Relaxed surfaces of PrPd5Zn2 (I4/mmm)

Miller indices refer to the conventional cell with roughly a = 4.2 Å, c = 14.8 Å. A slab's termination, or an adsorbate's site, needn't be the most stable one. Unless it was free, the lattice is the bulk crystal's, which may come from another functional.

A (114) slab (25 Pd, 5 Pr and 10 Zn atoms), relaxed in PBEsol:
40
Lattice="5.8803 0 0 2.9402 9.3987 0 0 0 25.0859" pbc="T T F"
Pr 5.88 3.9 7.788
Pd 1.486 1.319 7.892
Pd 4.394 1.318 7.892
Zn 2.941 8.602 7.938
Zn 5.88 8.558 7.89
Pd 2.94 3.956 8.074
Pd 4.367 6.456 8.226
Pd 7.394 6.456 8.225
Pd 4.407 8.845 10.084
Pd 7.354 8.845 10.084
Pr 2.941 2.035 10.246
Pd 5.88 2.07 10.201
Zn 2.94 6.67 10.305
Zn 5.881 6.742 10.267
Pd 4.461 4.568 10.426
Pd 7.3 4.568 10.425
Pd 4.417 7.039 12.374
Pd 7.344 7.039 12.374
Pd 2.94 0.201 12.543
Pr 5.88 0.201 12.543
Zn 2.94 4.919 12.528
Zn 5.881 4.882 12.558
Pd 1.476 2.762 12.711
Pd 4.404 2.762 12.712
Pd 4.36 5.233 14.66
Pd 7.401 5.233 14.661
Zn 2.94 3.059 14.819
Zn 5.88 3.131 14.781
Pr 5.88 7.766 14.84
Pd 2.94 7.731 14.885
Pd 1.466 0.956 15.002
Pd 4.414 0.956 15.002
Pd 1.426 3.345 16.861
Pd 4.454 3.345 16.86
Pd 5.88 5.845 17.012
Zn 5.88 1.199 17.147
Zn 2.94 1.243 17.196
Pd 4.426 8.483 17.194
Pd 7.334 8.482 17.194
Pr 2.941 5.901 17.298

A (001) slab (10 Pd, 2 Pr and 4 Zn atoms), relaxed in PBEsol with the first 6 atoms held:
16
Lattice="4.158 0 0 0 4.158 0 0 0 28.1101" pbc="T T F"
Pd 0 0 12.998
Pr 2.079 2.079 12.998
Pd 2.079 0 15.112
Pd 0 2.079 15.112
Zn 0 0 16.63
Zn 2.079 2.079 16.698
Pd 2.079 0 7.863
Pd 0 2.079 7.863
Zn 0 0 9.342
Zn 2.079 2.079 9.315
Pd 2.079 0 10.907
Pd 0 2.079 10.907
Pd 2.079 0 18.216
Pd 0 2.079 18.216
Pd 2.079 2.079 20.04
Pr 0 0 20.448

A (116) slab (60 Pd, 12 Pr and 24 Zn atoms), relaxed in PBEsol:
96
Lattice="5.8803 0 0 0 22.9398 0 0 0 26.8367" pbc="T T F"
Pr 2.94 4.802 7.855
Pd 0 5.126 8.153
Pd 1.475 7.334 8.584
Pd 4.405 7.334 8.584
Zn 2.94 9.445 8.638
Zn 0 9.45 8.735
Pd 1.482 18.703 8.684
Pd 4.398 18.703 8.684
Zn 2.94 20.788 8.685
Zn 0 20.797 8.791
Pd 1.489 11.497 9.068
Pd 4.392 11.497 9.068
Pd 1.511 22.868 9.062
Pd 4.369 22.868 9.062
Pr 0 2.402 9.42
Pr 0 14.022 9.45
Pd 2.94 2.448 9.624
Pd 2.94 13.929 9.764
Pd 1.517 4.823 10.415
Pd 4.363 4.823 10.415
Pd 1.53 16.33 10.361
Pd 4.35 16.33 10.361
Zn 0 6.943 10.618
Zn 2.94 7.012 10.643
Zn 0 18.407 10.68
Zn 2.94 18.479 10.718
Pd 1.48 9.134 10.857
Pd 4.4 9.134 10.857
Pd 1.471 20.592 10.909
Pd 4.409 20.592 10.909
Pr 2.94 0.149 11.53
Pd 0 0.173 11.503
Pr 2.94 11.638 11.521
Pd 0 11.696 11.471
Pd 1.432 2.616 12.151
Pd 4.448 2.616 12.151
Pd 1.417 14.104 12.194
Pd 4.463 14.104 12.194
Zn 0 16.242 12.454
Zn 2.94 16.183 12.517
Zn 2.94 4.71 12.563
Zn 0 4.77 12.555
Pd 1.473 6.878 12.743
Pd 4.407 6.878 12.743
Pd 1.46 18.344 12.804
Pd 4.42 18.344 12.804
Pr 0 9.373 13.384
Pd 2.94 9.381 13.407
Pd 2.94 20.837 13.43
Pr 0 20.844 13.452
Pd 1.46 11.874 14.032
Pd 4.42 11.874 14.032
Pd 1.473 0.4 14.094
Pd 4.407 0.4 14.094
Zn 0 2.507 14.281
Zn 2.94 2.568 14.274
Zn 2.94 14.034 14.32
Zn 0 13.975 14.382
Pd 1.417 16.114 14.642
Pd 4.463 16.114 14.642
Pd 1.432 4.662 14.686
Pd 4.448 4.662 14.686
Pd 0 7.104 15.334
Pr 2.94 7.128 15.307
Pr 2.94 18.579 15.316
Pd 0 18.522 15.366
Pd 1.471 9.625 15.928
Pd 4.409 9.625 15.928
Pd 1.48 21.084 15.98
Pd 4.4 21.084 15.98
Zn 2.94 11.738 16.119
Zn 0 0.335 16.219
Zn 2.94 0.266 16.194
Zn 0 11.811 16.156
Pd 1.517 2.454 16.422
Pd 4.363 2.454 16.422
Pd 1.53 13.887 16.475
Pd 4.35 13.887 16.475
Pd 2.94 16.289 17.072
Pd 2.94 4.829 17.213
Pr 0 4.876 17.417
Pr 0 16.196 17.387
Pd 1.511 7.35 17.775
Pd 4.369 7.35 17.775
Pd 1.489 18.72 17.768
Pd 4.392 18.72 17.768
Zn 0 9.421 18.045
Zn 0 20.768 18.101
Zn 2.94 9.43 18.152
Pd 1.482 11.514 18.153
Pd 4.398 11.514 18.153
Zn 2.94 20.772 18.199
Pd 1.475 22.883 18.253
Pd 4.405 22.883 18.253
Pd 0 2.151 18.684
Pr 2.94 2.475 18.981

A (100) slab (25 Pd, 5 Pr and 10 Zn atoms), relaxed in PBEsol:
40
Lattice="4.158 0 0 0 14.6639 0 0 0 23.876" pbc="T T F"
Pr 0 0 7.676
Zn 0 3.696 7.711
Zn 0 10.968 7.711
Pd 2.079 5.163 7.869
Pd 0 7.332 7.886
Pd 2.079 9.501 7.869
Pd 2.079 2.156 7.965
Pd 2.079 12.508 7.965
Pd 2.079 0 9.77
Pr 2.079 7.332 9.823
Pd 0 2.074 9.851
Zn 2.079 3.682 9.935
Pd 0 5.214 9.862
Pd 0 9.45 9.862
Zn 2.079 10.982 9.935
Pd 0 12.59 9.851
Pr 0 0 11.938
Pd 2.079 2.097 11.938
Zn 0 3.701 11.938
Pd 2.079 5.264 11.938
Pd 0 7.332 11.938
Pd 2.079 9.4 11.938
Zn 0 10.963 11.938
Pd 2.079 12.567 11.938
Zn 2.079 3.682 13.941
Zn 2.079 10.982 13.941
Pd 0 2.074 14.025
Pd 0 5.214 14.014
Pd 0 9.45 14.014
Pd 0 12.59 14.025
Pd 2.079 0 14.107
Pr 2.079 7.332 14.053
Pd 2.079 2.156 15.911
Pd 2.079 12.508 15.911
Pd 2.079 5.163 16.007
Pd 0 7.332 15.99
Pd 2.079 9.501 16.007
Pr 0 0 16.2
Zn 0 3.696 16.165
Zn 0 10.968 16.165
